Relaxed point defects in Y2HfO5 (Cmcm)

Each is one defect in a periodic cell, named by the atoms that it adds and removes. Nearby atoms may have rearranged, and its site needn't be the most stable one. Unless it was free, the lattice is the bulk crystal's, which may come from another functional.

One interstitial Li atom (Hf10LiO50Y20, charge -1), loosely relaxed in r2SCAN:
81
Lattice="0 0 -10.8348 0 11.1871 0 10.2271 5.5936 0" pbc="T T T"
Y 10.164 7.152 -10.133
O 4.08 8.148 -10.074
Y 8.22 12.747 -10.132
Y 4.082 12.758 -10.119
Y 2.14 7.176 -10.03
Y 6.017 7.171 -10.029
O 2.004 2.306 -9.874
O 0.039 7.931 -9.865
O 8.119 7.931 -9.864
O 6.154 13.494 -9.872
O 8.244 10.65 -9.553
O 10.145 16.243 -9.554
O 2.229 5 -9.5
O 5.964 5.002 -9.509
O 4.083 10.692 -9.546
Li 4.017 5.358 -8.155
O 4.079 3.004 -8.127
Hf 1.976 3.522 -8.127
Hf 6.18 3.536 -8.127
O 10.19 8.543 -8.128
O 2.023 8.75 -8.128
O 6.136 8.745 -8.129
Hf 0.013 9.233 -8.127
Hf 4.077 9.215 -8.127
Hf 8.143 9.234 -8.127
O 8.194 14.142 -8.128
O 2.211 5.001 -6.755
O 5.987 5.001 -6.746
O 4.081 10.691 -6.707
O 8.239 10.651 -6.702
O 10.145 16.243 -6.702
O 2.005 2.305 -6.381
O 0.04 7.931 -6.391
O 8.118 7.932 -6.391
O 6.154 13.493 -6.384
Y 2.142 7.173 -6.226
Y 6.018 7.169 -6.226
O 4.08 8.148 -6.18
Y 10.164 7.152 -6.122
Y 8.221 12.747 -6.123
Y 4.082 12.757 -6.137
Y 2.034 4.056 -4.716
Y 6.131 4.055 -4.714
Y 0.007 9.619 -4.7
Y 8.154 9.618 -4.699
Y 4.08 9.683 -4.632
O 4.082 3.304 -4.471
O 10.214 8.848 -4.474
O 8.177 14.44 -4.471
O 2.029 8.887 -4.404
O 6.13 8.889 -4.402
O 2.026 6.16 -4.163
O 6.134 6.16 -4.163
O 10.221 6.141 -4.117
O 8.17 11.733 -4.118
O 4.08 11.813 -4.117
O 2.034 2.662 -2.711
Hf 2.035 7.571 -2.71
Hf 6.126 7.572 -2.71
Hf 10.223 7.581 -2.71
O 4.08 8.169 -2.71
O 8.196 8.196 -2.71
Hf 4.082 13.231 -2.711
Hf 8.167 13.172 -2.71
O 6.129 13.844 -2.71
O 10.195 13.788 -2.71
O 10.218 6.142 -1.303
O 2.022 6.16 -1.255
O 6.135 6.161 -1.258
O 8.168 11.733 -1.302
O 4.077 11.814 -1.303
O 4.082 3.305 -0.951
O 2.03 8.887 -1.015
O 6.131 8.889 -1.018
O 10.215 8.848 -0.947
O 8.176 14.441 -0.95
Y 4.08 9.684 -0.789
Y 2.036 4.055 -0.705
Y 6.13 4.056 -0.707
Y 0.006 9.619 -0.722
Y 8.155 9.618 -0.721

One interstitial Li atom (Hf10LiO50Y20, atomic moments summing to 0.5 μB), loosely relaxed in r2SCAN:
81
Lattice="0 0 -10.8348 0 11.1871 0 10.2271 5.5936 0" pbc="T T T"
Y 2.096 7.176 -10.078
Y 6.064 7.176 -10.082
Y 10.179 7.16 -10.132
Y 4.082 12.767 -10.121
Y 8.206 12.755 -10.131
O 4.081 8.074 -9.994
O 2.012 2.328 -9.868
O 0.022 7.937 -9.867
O 8.137 7.939 -9.869
O 6.147 13.519 -9.869
O 10.174 16.247 -9.551
O 2.26 5.027 -9.497
O 5.92 5.031 -9.502
O 4.084 10.684 -9.542
O 8.211 10.654 -9.55
Li 4.029 5.329 -8.161
O 4.08 3.021 -8.127
Hf 1.981 3.54 -8.126
Hf 6.174 3.551 -8.126
O 10.193 8.578 -8.128
O 2.033 8.687 -8.128
O 6.126 8.676 -8.128
Hf 0.01 9.235 -8.128
Hf 4.078 9.234 -8.127
Hf 8.145 9.234 -8.127
O 8.191 14.174 -8.128
O 2.243 5.027 -6.758
O 5.943 5.03 -6.751
O 4.082 10.684 -6.713
O 8.209 10.654 -6.705
O 10.175 16.247 -6.704
O 2.012 2.327 -6.387
O 0.023 7.937 -6.389
O 8.137 7.94 -6.386
O 6.147 13.517 -6.387
O 4.081 8.076 -6.261
Y 2.098 7.174 -6.179
Y 6.064 7.174 -6.174
Y 10.178 7.159 -6.123
Y 4.081 12.766 -6.133
Y 8.207 12.754 -6.124
Y 2.043 4.051 -4.711
Y 6.121 4.051 -4.71
Y 8.164 9.63 -4.695
Y 4.08 9.661 -4.665
Y 10.225 15.222 -4.696
O 4.082 3.279 -4.468
O 10.22 8.857 -4.474
O 8.17 14.45 -4.472
O 2.032 8.867 -4.433
O 6.129 8.868 -4.432
O 2.014 6.153 -4.149
O 6.148 6.153 -4.146
O 10.222 6.151 -4.119
O 8.168 11.745 -4.12
O 4.08 11.782 -4.123
O 2.037 2.654 -2.71
Hf 2.031 7.574 -2.71
Hf 6.131 7.576 -2.71
Hf 10.222 7.59 -2.71
O 4.081 8.189 -2.709
O 8.186 8.214 -2.71
Hf 4.081 13.204 -2.711
Hf 8.169 13.182 -2.71
O 6.125 13.838 -2.71
O 10.204 13.806 -2.71
O 2.009 6.153 -1.271
O 6.151 6.153 -1.273
O 10.22 6.151 -1.301
O 8.166 11.745 -1.3
O 4.078 11.783 -1.297
O 4.081 3.279 -0.954
O 2.032 8.867 -0.987
O 6.129 8.868 -0.988
O 10.221 8.857 -0.947
O 8.17 14.451 -0.948
Y 4.08 9.662 -0.755
Y 2.044 4.051 -0.709
Y 6.119 4.051 -0.71
Y 8.165 9.631 -0.725
Y 10.225 15.222 -0.725

One interstitial Li atom (Hf20LiO100Y40, charge +1), relaxed in r2SCAN:
161
Lattice="6.1363 -5.5936 10.8348 6.1363 -5.5936 -10.8348 14.3179 5.5936 0" pbc="T T T"
Y 10.255 -4.004 -10.143
O 12.285 -3.253 -9.881
O 20.711 -0.536 -9.519
Li 8.185 -6.116 -9.008
O 10.228 -2.618 -8.139
O 14.313 -2.604 -8.131
O 18.385 -2.606 -8.133
Hf 12.271 -1.97 -8.13
Hf 16.334 -1.971 -8.131
Hf 20.379 -2.024 -8.098
O 10.264 -6.146 -6.731
O 20.427 -0.551 -6.731
O 12.269 -0.545 -6.714
O 16.355 -0.548 -6.712
O 4.082 -3.252 -6.381
O 8.179 -3.281 -6.394
O 16.356 -3.255 -6.383
O 12.274 -3.249 -6.383
Y 18.385 -4.052 -6.128
Y 6.121 -4.03 -6.138
Y 10.238 -4.03 -6.137
Y 14.314 -4.039 -6.138
Y 16.357 1.557 -6.141
Y 10.23 -7.149 -4.694
Y 8.181 -1.566 -4.703
Y 12.275 -1.56 -4.701
Y 16.361 -1.563 -4.702
Y 20.448 -1.555 -4.694
O 6.134 -2.35 -4.468
O 10.227 -2.349 -4.469
O 14.318 -2.348 -4.464
O 18.41 -2.35 -4.476
O 22.499 -2.34 -4.484
O 10.222 -5.052 -4.133
O 14.311 -5.053 -4.129
O 18.399 -5.053 -4.127
O 6.126 -5.049 -4.13
O 12.276 0.548 -4.128
O 16.365 0.545 -4.119
O 10.223 -8.569 -2.722
Hf 6.141 -3.617 -2.713
Hf 10.23 -3.619 -2.714
Hf 14.318 -3.621 -2.714
Hf 18.403 -3.616 -2.713
Hf 22.493 -3.614 -2.715
O 4.09 -2.972 -2.7
O 8.18 -2.985 -2.715
O 12.273 -2.987 -2.716
O 16.363 -2.981 -2.717
O 20.452 -2.976 -2.724
Hf 12.268 1.974 -2.714
Hf 16.364 1.975 -2.714
O 14.322 2.62 -2.699
O 10.226 -5.051 -1.303
O 14.32 -5.059 -1.301
O 6.137 -5.047 -1.301
O 18.408 -5.044 -1.299
O 22.49 -5.045 -1.307
O 4.145 0.537 -1.288
O 8.186 0.544 -1.298
O 12.272 0.542 -1.298
O 16.36 0.561 -1.281
O 12.269 -7.946 -0.956
O 16.364 -7.945 -0.955
O 14.322 -2.353 -0.963
O 6.141 -2.343 -0.955
O 10.233 -2.349 -0.967
O 18.404 -2.34 -0.968
O 22.493 -2.342 -0.971
O 12.274 3.249 -0.952
O 16.365 3.263 -0.946
Y 10.214 -7.151 -0.729
Y 14.317 -7.159 -0.734
Y 18.418 -7.149 -0.731
Y 4.097 -1.569 -0.742
Y 8.192 -1.562 -0.727
Y 12.28 -1.57 -0.725
Y 16.36 -1.557 -0.72
Y 20.447 -1.561 -0.725
Y 14.315 4.024 -0.742
Y 12.239 -9.599 0.694
Y 6.161 -4.045 0.705
Y 10.238 -4.041 0.712
Y 14.323 -4.046 0.714
Y 18.403 -4.031 0.715
Y 22.483 -4.033 0.71
Y 12.257 1.546 0.705
Y 8.187 1.558 0.709
Y 16.366 1.568 0.715
O 14.314 -8.917 0.972
O 10.206 -8.849 0.952
O 8.196 -3.252 0.953
O 12.282 -3.26 0.953
O 4.111 -3.242 0.97
O 16.361 -3.243 0.952
O 20.445 -3.248 0.951
O 10.224 2.344 0.953
O 14.304 2.352 0.97
O 14.322 -6.172 1.274
O 10.226 -6.147 1.283
O 18.405 -6.141 1.283
O 22.516 -6.14 1.285
O 12.281 -0.554 1.288
O 3.84 -0.537 1.317
O 8.174 -0.55 1.289
O 16.365 -0.533 1.294
O 20.458 -0.548 1.287
O 12.263 -8.214 2.696
Hf 10.214 -7.57 2.704
Hf 14.315 -7.584 2.705
O 6.168 -2.609 2.704
O 10.242 -2.616 2.704
O 14.325 -2.618 2.705
O 18.407 -2.608 2.705
O 22.493 -2.616 2.705
Hf 4.172 -2.026 2.737
Hf 8.221 -1.977 2.705
Hf 12.289 -1.984 2.704
Hf 16.365 -1.974 2.704
Hf 20.451 -1.978 2.703
O 16.367 3.115 2.688
O 14.32 -6.157 4.116
O 10.226 -6.145 4.12
O 8.2 -0.554 4.124
O 12.278 -0.555 4.122
O 20.464 -0.55 4.123
O 16.367 -0.539 4.12
O 4.1 -3.268 4.428
O 14.314 2.327 4.426
O 8.194 -3.257 4.457
O 12.28 -3.258 4.457
O 20.451 -3.251 4.457
O 16.364 -3.244 4.457
Y 6.166 -4.051 4.706
Y 10.238 -4.041 4.695
Y 14.324 -4.041 4.694
Y 18.406 -4.032 4.693
Y 16.365 1.556 4.704
Y 10.223 -7.157 6.13
Y 8.187 -1.566 6.135
Y 12.279 -1.57 6.134
Y 16.365 -1.562 6.131
Y 20.454 -1.568 6.131
O 6.135 -2.353 6.37
O 10.23 -2.351 6.38
O 14.323 -2.349 6.372
O 18.41 -2.343 6.376
O 22.499 -2.348 6.377
O 6.147 -5.055 6.712
O 10.219 -5.055 6.71
O 14.318 -5.056 6.704
O 16.36 0.555 6.694
Hf 6.128 -3.624 8.119
Hf 10.236 -3.626 8.117
Hf 14.321 -3.623 8.119
O 8.179 -3.002 8.131
O 12.274 -2.987 8.123
O 16.367 -2.986 8.124
O 6.069 -5.055 9.545
O 14.32 -2.344 9.868
Y 16.363 -1.56 10.106

One interstitial Cl atom (ClHf10O50Y20, charge -1), loosely relaxed in r2SCAN:
81
Lattice="0 0 -10.8348 0 11.1871 0 10.2271 5.5936 0" pbc="T T T"
Y 2.096 7.136 -10.086
Y 6.067 7.136 -10.082
Y 10.194 7.145 -10.116
Y 8.198 12.739 -10.116
Y 4.08 12.805 -10.101
O 4.082 8.124 -9.995
O 2.012 2.347 -9.873
O 0.032 7.926 -9.88
O 8.133 7.925 -9.88
O 6.151 13.531 -9.876
O 1.7 5.013 -9.588
O 6.443 5.013 -9.583
O 0.009 10.633 -9.54
O 8.151 10.633 -9.54
O 4.08 10.719 -9.527
O 4.085 2.994 -8.127
Hf 6.193 3.644 -8.129
Hf 1.966 3.653 -8.128
Cl 4.064 6.004 -8.132
O 10.178 8.519 -8.128
O 2.054 8.612 -8.127
O 6.105 8.605 -8.127
Hf 0.015 9.201 -8.128
Hf 8.142 9.198 -8.128
Hf 4.078 9.272 -8.129
O 8.212 14.106 -8.127
O 1.704 5.013 -6.668
O 6.438 5.013 -6.673
O 0.007 10.632 -6.715
O 8.152 10.632 -6.716
O 4.081 10.717 -6.728
O 2.012 2.347 -6.383
O 0.031 7.926 -6.375
O 8.133 7.925 -6.375
O 6.15 13.531 -6.38
O 4.082 8.122 -6.261
Y 2.096 7.137 -6.172
Y 6.068 7.135 -6.173
Y 4.081 12.804 -6.155
Y 10.195 7.145 -6.141
Y 8.196 12.738 -6.139
Y 1.998 4.033 -4.697
Y 6.167 4.034 -4.699
Y 0.01 9.608 -4.71
Y 8.153 9.608 -4.709
Y 4.081 9.677 -4.683
O 4.082 3.314 -4.472
O 10.191 8.82 -4.449
O 2.04 8.864 -4.435
O 6.124 8.863 -4.437
O 8.2 14.414 -4.449
O 2.107 6.147 -4.136
O 6.061 6.147 -4.136
O 10.21 6.12 -4.125
O 8.185 11.713 -4.125
O 4.081 11.802 -4.124
O 2.021 2.626 -2.711
Hf 2.066 7.577 -2.71
Hf 6.101 7.576 -2.71
Hf 10.199 7.551 -2.71
O 0.003 8.169 -2.711
O 4.082 8.245 -2.711
O 8.16 8.168 -2.711
Hf 8.194 13.145 -2.71
Hf 4.082 13.219 -2.709
O 6.142 13.812 -2.71
O 2.109 6.146 -1.285
O 6.06 6.147 -1.284
O 10.209 6.12 -1.296
O 8.185 11.713 -1.296
O 4.08 11.801 -1.295
O 10.191 8.82 -0.972
O 2.04 8.865 -0.987
O 6.124 8.864 -0.985
O 8.199 14.414 -0.972
O 4.083 3.316 -0.948
Y 1.997 4.033 -0.724
Y 6.167 4.034 -0.721
Y 0.01 9.607 -0.711
Y 8.153 9.607 -0.711
Y 4.082 9.676 -0.738

One interstitial Cl atom (ClHf10O50Y20, charge +1), loosely relaxed in r2SCAN:
81
Lattice="0 0 -10.8348 0 11.1871 0 10.2271 5.5936 0" pbc="T T T"
Y 2.047 7.288 -10.184
Y 6.125 7.273 -10.174
Y 0.011 1.592 -10.14
Y 4.096 12.78 -10.135
Y 8.176 12.77 -10.143
O 4.094 8.09 -9.956
O 2.061 2.435 -9.899
O 8.189 7.958 -9.903
O 6.135 13.615 -9.902
O 10.215 13.567 -9.909
O 8.187 10.659 -9.555
O 10.213 16.262 -9.557
O 1.975 5.121 -9.5
O 5.96 5.104 -9.501
Cl 3.956 5.191 -9.491
O 4.089 10.705 -9.547
O 2.045 8.603 -8.165
O 6.138 8.598 -8.161
Hf 4.091 9.249 -8.16
O 4.099 2.782 -8.05
O 0.013 2.967 -8.125
Hf 0.005 9.229 -8.146
Hf 8.174 9.222 -8.142
O 8.169 14.163 -8.131
Hf 2.034 3.503 -8.045
Hf 6.143 3.499 -8.048
O 2.08 5.002 -6.732
O 6.133 5.004 -6.737
O 4.095 10.624 -6.707
O 8.197 10.635 -6.722
O 10.215 16.23 -6.722
O 2.022 2.3 -6.368
O 0.02 7.931 -6.415
O 4.09 7.922 -6.427
O 8.161 7.93 -6.408
O 6.161 13.487 -6.365
Y 2.056 7.135 -6.17
Y 6.124 7.136 -6.166
Y 10.186 7.136 -6.129
Y 4.093 12.702 -6.11
Y 8.225 12.73 -6.13
Y 2.042 4.023 -4.695
Y 6.143 4.021 -4.699
Y 0.009 9.617 -4.718
Y 4.093 9.595 -4.715
Y 8.174 9.618 -4.715
O 4.092 3.233 -4.487
O 2.049 8.818 -4.492
O 6.137 8.815 -4.486
O 10.219 8.837 -4.484
O 8.192 14.431 -4.483
O 2.043 6.13 -4.144
O 6.129 6.127 -4.14
O 10.21 6.128 -4.125
O 4.088 11.69 -4.104
O 8.198 11.722 -4.128
O 2.038 2.63 -2.73
Hf 2.046 7.572 -2.739
Hf 6.139 7.568 -2.735
Hf 10.214 7.578 -2.731
O 0.002 8.213 -2.727
O 4.092 8.199 -2.724
O 8.179 8.21 -2.727
Hf 4.093 13.166 -2.736
Hf 8.198 13.169 -2.732
O 6.145 13.816 -2.731
O 0.004 0.576 -1.3
O 2.041 6.161 -1.296
O 6.162 6.155 -1.288
O 4.096 11.774 -1.298
O 8.183 11.759 -1.303
O 0.006 3.278 -0.986
O 4.091 3.262 -1.041
O 2.038 8.887 -1.003
O 6.145 8.876 -0.998
O 8.174 14.466 -0.988
Y 2.048 4.039 -0.798
Y 6.128 4.032 -0.795
Y 4.094 9.683 -0.767
Y 10.213 15.255 -0.753
Y 8.195 9.658 -0.75

One interstitial Cl atom (ClHf10O50Y20, atomic moments summing to 0.8 μB), loosely relaxed in r2SCAN:
81
Lattice="0 0 -10.8348 0 11.1871 0 10.2271 5.5936 0" pbc="T T T"
Y 2.04 7.209 -10.151
Y 0 1.582 -10.135
Y 6.13 7.173 -10.134
Y 4.093 12.776 -10.135
Y 8.182 12.762 -10.137
O 2.056 2.414 -9.903
O 8.182 7.957 -9.903
O 4.093 8.073 -9.935
O 6.132 13.574 -9.905
O 10.22 13.565 -9.906
O 0.036 10.663 -9.55
O 8.14 10.655 -9.55
O 1.461 5.066 -9.537
O 6.564 5.055 -9.534
Cl 3.936 5.226 -9.506
O 4.088 10.699 -9.544
O 2.044 8.584 -8.152
Hf 4.091 9.241 -8.161
O 4.106 2.817 -8.078
Hf 2.027 3.583 -8.11
Hf 6.165 3.585 -8.119
O 10.224 8.541 -8.125
O 6.135 8.579 -8.148
Hf 0.004 9.22 -8.145
Hf 8.171 9.214 -8.144
O 8.188 14.132 -8.123
O 2.092 5.04 -6.742
O 6.083 5.034 -6.735
O 4.093 10.643 -6.718
O 8.198 10.635 -6.723
O 10.214 16.233 -6.722
O 2.022 2.345 -6.398
O 0.016 7.938 -6.396
O 4.09 7.943 -6.41
O 8.165 7.933 -6.395
O 6.167 13.527 -6.384
Y 6.123 7.148 -6.158
Y 2.057 7.156 -6.159
Y 4.098 12.742 -6.151
Y 10.204 7.149 -6.145
Y 8.207 12.74 -6.142
Y 2.046 4.03 -4.716
Y 6.138 4.026 -4.713
Y 0.007 9.621 -4.713
Y 4.092 9.624 -4.718
Y 8.174 9.617 -4.713
O 4.09 3.247 -4.485
O 2.05 8.838 -4.48
O 6.131 8.835 -4.477
O 10.223 8.845 -4.482
O 8.191 14.438 -4.477
O 2.036 6.138 -4.142
O 6.143 6.136 -4.139
O 10.225 6.136 -4.134
O 4.089 11.72 -4.128
O 8.19 11.725 -4.132
O 2.037 2.632 -2.731
Hf 2.049 7.576 -2.727
Hf 6.131 7.573 -2.723
Hf 10.222 7.578 -2.728
O 0.004 8.209 -2.726
O 4.089 8.214 -2.723
O 8.178 8.205 -2.727
Hf 4.094 13.172 -2.729
Hf 8.189 13.169 -2.727
O 6.146 13.81 -2.731
O 0.002 0.562 -1.306
O 6.104 6.15 -1.3
O 2.063 6.154 -1.302
O 8.189 11.743 -1.305
O 4.089 11.752 -1.31
O 4.094 3.249 -1.03
O 0 3.261 -0.991
O 2.038 8.861 -0.982
O 6.142 8.852 -0.981
O 8.182 14.448 -0.992
Y 2.042 4.044 -0.758
Y 6.143 4.044 -0.736
Y 8.182 9.636 -0.734
Y 4.093 9.654 -0.739
Y 10.22 15.239 -0.735

One interstitial B atom (BHf10O50Y20, charge +3), loosely relaxed in r2SCAN:
81
Lattice="0 0 -10.8348 0 11.1871 0 10.2271 5.5936 0" pbc="T T T"
Y 0.035 1.632 -10.152
Y 6.154 7.144 -10.156
Y 2.044 7.158 -10.174
Y 8.163 12.739 -10.157
Y 4.054 12.822 -10.154
O 2.045 2.418 -9.908
O 8.201 7.911 -9.879
O 4.101 8.049 -9.862
O 6.115 13.504 -9.88
O 10.216 13.641 -9.862
O 6.154 5.042 -9.558
O 8.163 10.637 -9.558
O 2.045 5.098 -9.529
O 0.794 10.666 -9.483
O 3.292 10.665 -9.488
B 2.047 10.189 -9.136
O 2.046 9.033 -8.317
O 0.023 2.975 -8.139
O 4.066 2.973 -8.138
Hf 2.044 3.639 -8.123
Hf 6.065 3.625 -8.135
O 6.199 8.591 -8.141
Hf 4.288 9.159 -8.053
Hf 8.251 9.219 -8.135
O 8.116 14.185 -8.143
Hf 10.028 14.754 -8.054
O 4.276 10.655 -6.775
O 10.038 16.249 -6.773
O 2.046 5.02 -6.675
O 6.09 5.034 -6.713
O 8.225 10.627 -6.713
O 0.044 7.909 -6.525
O 4.046 7.908 -6.525
O 2.045 2.326 -6.384
O 8.189 7.928 -6.389
O 6.126 13.52 -6.39
Y 2.044 7.065 -6.057
Y 6.181 7.115 -6.13
Y 10.223 7.168 -6.12
Y 8.137 12.71 -6.131
Y 4.093 12.761 -6.118
Y 2.045 3.966 -4.672
Y 6.138 4.009 -4.702
Y 4.099 9.628 -4.708
Y 8.18 9.604 -4.702
Y 10.217 15.22 -4.709
O 2.045 8.805 -4.514
O 6.119 8.812 -4.497
O 8.199 14.405 -4.497
O 4.097 3.207 -4.437
O 10.221 8.8 -4.436
O 0.045 0.505 -4.113
O 2.043 6.107 -4.109
O 6.154 6.122 -4.138
O 4.046 11.692 -4.113
O 8.163 11.717 -4.139
O 2.045 2.566 -2.685
Hf 6.163 7.55 -2.729
Hf 10.221 7.536 -2.704
Hf 2.045 7.574 -2.728
O 0.011 8.246 -2.729
O 4.079 8.243 -2.731
O 8.177 8.18 -2.715
Hf 4.097 13.13 -2.704
Hf 8.155 13.144 -2.729
O 6.14 13.773 -2.715
O 6.1 6.135 -1.31
O 2.044 6.168 -1.292
O 8.217 11.729 -1.31
O 10.136 6.113 -1.238
O 4.182 11.706 -1.237
O 4.082 3.225 -0.951
O 2.045 8.84 -0.982
O 6.135 8.838 -0.971
O 8.182 14.432 -0.971
O 0.008 3.224 -0.949
Y 4.092 9.585 -0.842
Y 10.224 15.18 -0.838
Y 6.134 4.028 -0.74
Y 2.045 4.051 -0.738
Y 8.183 9.622 -0.74

One interstitial B atom (BHf10O50Y20, charge +1), loosely relaxed in r2SCAN:
81
Lattice="0 0 -10.8348 0 11.1871 0 10.2271 5.5936 0" pbc="T T T"
Y 10.165 7.145 -10.167
Y 4.182 12.738 -10.166
Y 6.125 7.17 -10.116
Y 2.063 7.277 -10.092
Y 8.222 12.766 -10.114
O 2.06 2.267 -9.923
O 0.023 7.992 -9.874
O 4.1 7.996 -9.877
O 8.165 7.96 -9.894
O 6.18 13.555 -9.893
O 4.205 10.676 -9.57
O 10.144 16.269 -9.571
O 6.103 5.056 -9.535
O 8.242 10.65 -9.534
O 2.059 4.965 -9.317
O 0.015 2.837 -8.128
O 4.104 2.84 -8.129
Hf 2.059 3.194 -8.128
Hf 6.179 3.616 -8.127
B 2.078 5.718 -8.13
O 6.167 8.59 -8.127
O 2.06 8.921 -8.127
Hf 8.165 9.207 -8.128
Hf 0.01 9.292 -8.128
Hf 4.11 9.291 -8.127
O 8.18 14.188 -8.128
O 2.061 4.965 -6.94
O 6.103 5.056 -6.72
O 4.205 10.676 -6.685
O 8.242 10.65 -6.722
O 10.143 16.268 -6.684
O 0.022 7.993 -6.382
O 4.101 7.996 -6.378
O 8.166 7.96 -6.362
O 6.181 13.554 -6.363
O 2.059 2.265 -6.334
Y 2.062 7.276 -6.164
Y 10.165 7.144 -6.09
Y 6.127 7.171 -6.139
Y 4.181 12.74 -6.09
Y 8.222 12.766 -6.142
Y 2.06 4.023 -4.662
Y 6.17 4.056 -4.704
Y 0.01 9.639 -4.68
Y 4.113 9.641 -4.68
Y 8.179 9.649 -4.703
O 0.016 3.276 -4.468
O 4.105 3.278 -4.468
O 2.062 8.869 -4.433
O 6.146 8.859 -4.445
O 8.203 14.452 -4.446
O 2.065 6.137 -4.181
O 0.009 0.563 -4.099
O 6.157 6.154 -4.131
O 8.191 11.749 -4.132
O 4.113 11.751 -4.101
O 2.061 2.721 -2.71
Hf 2.062 7.559 -2.71
Hf 6.153 7.576 -2.712
Hf 10.213 7.6 -2.709
O 0.023 8.186 -2.71
O 4.1 8.186 -2.71
O 8.205 8.224 -2.71
Hf 4.137 13.194 -2.711
Hf 8.2 13.171 -2.711
O 6.144 13.817 -2.71
O 0.008 0.562 -1.321
O 6.156 6.155 -1.291
O 8.191 11.749 -1.289
O 4.113 11.751 -1.321
O 2.064 6.137 -1.239
O 0.018 3.278 -0.952
O 4.104 3.278 -0.952
O 2.062 8.869 -0.987
O 6.147 8.859 -0.977
O 8.203 14.453 -0.975
Y 2.059 4.025 -0.761
Y 6.169 4.056 -0.718
Y 0.01 9.639 -0.74
Y 4.113 9.641 -0.741
Y 8.181 9.65 -0.718

One interstitial B atom (BHf10O50Y20, charge -1), loosely relaxed in r2SCAN:
81
Lattice="0 0 -10.8348 0 11.1871 0 10.2271 5.5936 0" pbc="T T T"
Y 2.12 7.115 -10.167
Y 6.179 7.151 -10.113
Y 4.076 12.734 -10.106
Y 8.178 12.763 -10.125
Y 0.02 1.569 -9.992
O 0.055 7.9 -9.96
O 2.068 2.404 -9.917
O 4.14 7.941 -9.922
O 8.201 7.976 -9.858
O 6.124 13.53 -9.916
O 2.139 5.048 -9.558
O 8.14 10.673 -9.56
O 6.133 5.038 -9.536
O 4.163 10.616 -9.547
O 9.863 16.211 -9.422
O 4.119 2.936 -8.13
O 0.005 3.227 -8.129
Hf 2.07 3.631 -8.13
Hf 6.163 3.587 -8.13
O 2.127 8.265 -8.128
O 6.124 8.565 -8.128
Hf 0.143 8.945 -8.129
Hf 4.095 9.189 -8.128
Hf 8.185 9.267 -8.129
B 0.468 11.073 -8.13
O 8.139 14.021 -8.13
O 9.867 16.21 -6.836
O 2.137 5.048 -6.702
O 6.133 5.038 -6.724
O 4.16 10.618 -6.709
O 8.137 10.673 -6.698
O 8.201 7.976 -6.401
Y 0.02 1.569 -6.267
O 2.068 2.405 -6.342
O 0.056 7.899 -6.3
O 4.14 7.939 -6.335
O 6.125 13.53 -6.343
Y 4.076 12.736 -6.154
Y 2.12 7.113 -6.09
Y 6.178 7.149 -6.145
Y 8.18 12.764 -6.134
Y 2.055 4.019 -4.69
Y 6.137 4.029 -4.712
Y 4.127 9.622 -4.698
Y 8.215 9.628 -4.7
Y 10.219 15.23 -4.737
O 2.061 8.874 -4.456
O 8.189 14.451 -4.457
O 4.106 3.248 -4.443
O 0.014 3.276 -4.428
O 6.172 8.841 -4.446
O 0.068 0.55 -4.172
O 2.07 6.138 -4.093
O 6.159 6.135 -4.13
O 4.11 11.728 -4.131
O 8.205 11.737 -4.116
Hf 0.032 1.952 -2.712
O 2.068 2.588 -2.713
Hf 2.055 7.601 -2.711
Hf 6.166 7.564 -2.711
O 4.11 8.207 -2.712
O 8.204 8.165 -2.712
O 0.008 8.262 -2.711
Hf 4.109 13.157 -2.712
Hf 8.198 13.171 -2.712
O 6.159 13.793 -2.713
O 0.068 0.551 -1.252
O 2.068 6.137 -1.329
O 6.156 6.135 -1.293
O 4.108 11.728 -1.295
O 8.203 11.737 -1.309
O 4.106 3.248 -0.982
O 0.013 3.277 -0.996
O 6.171 8.842 -0.978
O 2.061 8.875 -0.968
O 8.19 14.452 -0.967
Y 2.054 4.018 -0.734
Y 6.137 4.027 -0.713
Y 4.127 9.624 -0.726
Y 8.213 9.628 -0.722
Y 10.22 15.232 -0.688

One interstitial B atom (BHf10O50Y20, atomic moments summing to 0.5 μB), loosely relaxed in r2SCAN:
81
Lattice="0 0 -10.8348 0 11.1871 0 10.2271 5.5936 0" pbc="T T T"
Y 10.167 7.144 -10.162
Y 4.182 12.737 -10.163
Y 6.11 7.171 -10.113
Y 8.237 12.765 -10.114
Y 2.061 7.238 -10.004
O 2.061 2.239 -9.915
O 0.012 8.035 -9.913
O 4.109 8.038 -9.916
O 8.157 7.957 -9.9
O 6.19 13.55 -9.898
O 4.21 10.682 -9.561
O 10.142 16.275 -9.561
O 6.13 5.051 -9.536
O 8.22 10.645 -9.535
O 2.061 4.916 -9.335
O 4.124 2.838 -8.128
Hf 2.059 3.21 -8.128
Hf 6.174 3.61 -8.128
B 2.062 5.736 -8.128
O 10.223 8.429 -8.128
O 6.165 8.574 -8.127
O 2.062 8.916 -8.128
Hf 8.172 9.204 -8.128
Hf 0.008 9.277 -8.128
Hf 4.113 9.278 -8.128
O 8.184 14.17 -8.128
O 2.061 4.915 -6.921
O 6.13 5.051 -6.72
O 8.219 10.645 -6.72
O 4.21 10.682 -6.695
O 10.141 16.275 -6.695
O 8.157 7.957 -6.356
O 6.19 13.549 -6.357
O 2.06 2.239 -6.341
Y 2.061 7.237 -6.253
O 0.012 8.035 -6.343
O 4.109 8.038 -6.34
Y 10.167 7.143 -6.094
Y 6.111 7.171 -6.143
Y 4.182 12.737 -6.093
Y 8.237 12.765 -6.142
Y 2.061 4.045 -4.701
Y 6.169 4.051 -4.702
Y 0.021 9.636 -4.682
Y 4.102 9.637 -4.68
Y 8.179 9.646 -4.701
O 0.017 3.283 -4.472
O 4.104 3.284 -4.472
O 2.061 8.883 -4.411
O 6.149 8.863 -4.435
O 8.201 14.456 -4.436
O 2.062 6.146 -4.192
O 0.008 0.57 -4.099
O 6.159 6.153 -4.131
O 8.191 11.747 -4.132
O 4.112 11.758 -4.099
Hf 0.003 2.017 -2.71
O 2.061 2.718 -2.71
Hf 2.061 7.557 -2.711
Hf 6.15 7.58 -2.71
O 0.013 8.175 -2.711
O 4.108 8.176 -2.71
O 8.21 8.227 -2.71
Hf 4.12 13.204 -2.711
Hf 8.2 13.173 -2.711
O 6.139 13.821 -2.711
O 0.006 0.571 -1.321
O 6.159 6.153 -1.29
O 8.19 11.747 -1.29
O 4.112 11.758 -1.321
O 2.062 6.145 -1.229
O 2.062 8.884 -1.011
O 6.149 8.862 -0.985
O 8.201 14.456 -0.985
O 0.017 3.283 -0.949
O 4.104 3.284 -0.949
Y 2.06 4.044 -0.72
Y 6.169 4.051 -0.719
Y 0.021 9.635 -0.74
Y 4.102 9.637 -0.741
Y 8.179 9.647 -0.72
